Relaxed crystal structures

CdSc2Se4 (Fd-3m), relaxed in HSE06+D3:
{"group": "Fd-3m", "origin": 2, "cell": {"a": 11.116}, "sites": [["Cd", "8a", 0.125, 0.125, 0.125], ["Sc", "16d", 0.5, 0.5, 0.5], ["Se", "32e", 0.2595, 0.2595, 0.2595]]}

MgIn2Se4 (I-4), relaxed in HSE06+D3:
{"group": "I-4", "cell": {"a": 5.75, "c": 11.441}, "sites": [["Mg", "2a", 0, 0, 0], ["In", "2b", 0, 0, 0.5], ["In", "2c", 0, 0.5, 0.25], ["Se", "8g", 0.2719, 0.2247, 0.1356]]}

Mg2GeSe4 (I-4), relaxed in HSE06+D3:
{"group": "I-4", "cell": {"a": 5.58, "c": 11.115}, "sites": [["Ge", "2a", 0, 0, 0], ["Mg", "2b", 0, 0, 0.5], ["Mg", "2c", 0, 0.5, 0.25], ["Se", "8g", 0.2581, 0.2074, 0.1314]]}

Lu2MgSe4 (R-3m), relaxed in r2SCAN:
{"group": "R-3m", "cell": {"a": 3.991, "c": 39.053}, "sites": [["Mg", "3a", 0, 0, 0], ["Lu", "6c", 0, 0, 0.4208], ["Se", "6c", 0, 0, 0.294], ["Se", "6c", 0, 0, 0.1225]]}

CaSc2Se4 (R-3m), relaxed in HSE06+D3:
{"group": "R-3m", "cell": {"a": 3.887, "c": 37.476}, "sites": [["Ca", "3a", 0, 0, 0], ["Sc", "6c", 0, 0, 0.4263], ["Se", "6c", 0, 0, 0.2862], ["Se", "6c", 0, 0, 0.1275]]}

CaIn2Se4 (I-4), relaxed in HSE06+D3:
{"group": "I-4", "cell": {"a": 6.768, "c": 8.262}, "sites": [["Ca", "2a", 0, 0, 0], ["In", "2b", 0, 0, 0.5], ["In", "2c", 0, 0.5, 0.25], ["Se", "8g", 0.2818, 0.2652, 0.1644]]}

SrGa2Se4 (Cccm), relaxed in HSE06+D3:
{"group": "Cccm", "cell": {"a": 6.203, "b": 10.686, "c": 10.749}, "sites": [["Sr", "4a", 0, 0, 0.25], ["Ga", "8l", -0.0014, 0.261, 0], ["Se", "8l", 0.2355, 0.0784, 0], ["Se", "8k", 0.25, 0.25, 0.3283]]}

BeGa2Se4 (I-4), relaxed in r2SCAN:
{"group": "I-4", "cell": {"a": 5.375, "c": 10.861}, "sites": [["Be", "2a", 0, 0, 0], ["Ga", "2b", 0, 0, 0.5], ["Ga", "2c", 0, 0.5, 0.25], ["Se", "8g", 0.2503, 0.2234, 0.1259]]}

CaY2Se4 (R-3m), relaxed in HSE06+D3:
{"group": "R-3m", "cell": {"a": 4.09, "c": 38.102}, "sites": [["Ca", "3a", 0, 0, 0], ["Y", "6c", 0, 0, 0.4259], ["Se", "6c", 0, 0, 0.289], ["Se", "6c", 0, 0, 0.128]]}

MgIn2Se4 (P21/m), relaxed in HSE06+D3:
{"group": "P2_1/m", "cell": {"a": 7.025, "b": 4.054, "c": 13.155, "beta": 99.95}, "sites": [["In", "2e", 0.2425, 0.25, -0.0015], ["Mg", "2e", 0.0116, 0.25, 0.3103], ["In", "2e", 0.4733, 0.25, 0.6882], ["Se", "2e", 0.9521, 0.25, 0.1114], ["Se", "2e", 0.5474, 0.25, 0.8915], ["Se", "2e", 0.3704, 0.25, 0.3834], ["Se", "2e", 0.1183, 0.25, 0.6145]]}

MgIn2Se4 (Imma), relaxed in HSE06+D3:
{"group": "Imma", "cell": {"a": 7.923, "b": 7.84, "c": 11.091}, "sites": [["In", "4e", 0, 0.25, 0.1148], ["Mg", "4b", 0, 0, 0.5], ["In", "4d", 0.25, 0.25, 0.75], ["Se", "8h", 0, 0.9886, 0.2589], ["Se", "8i", 0.2733, 0.25, 0.9921]]}
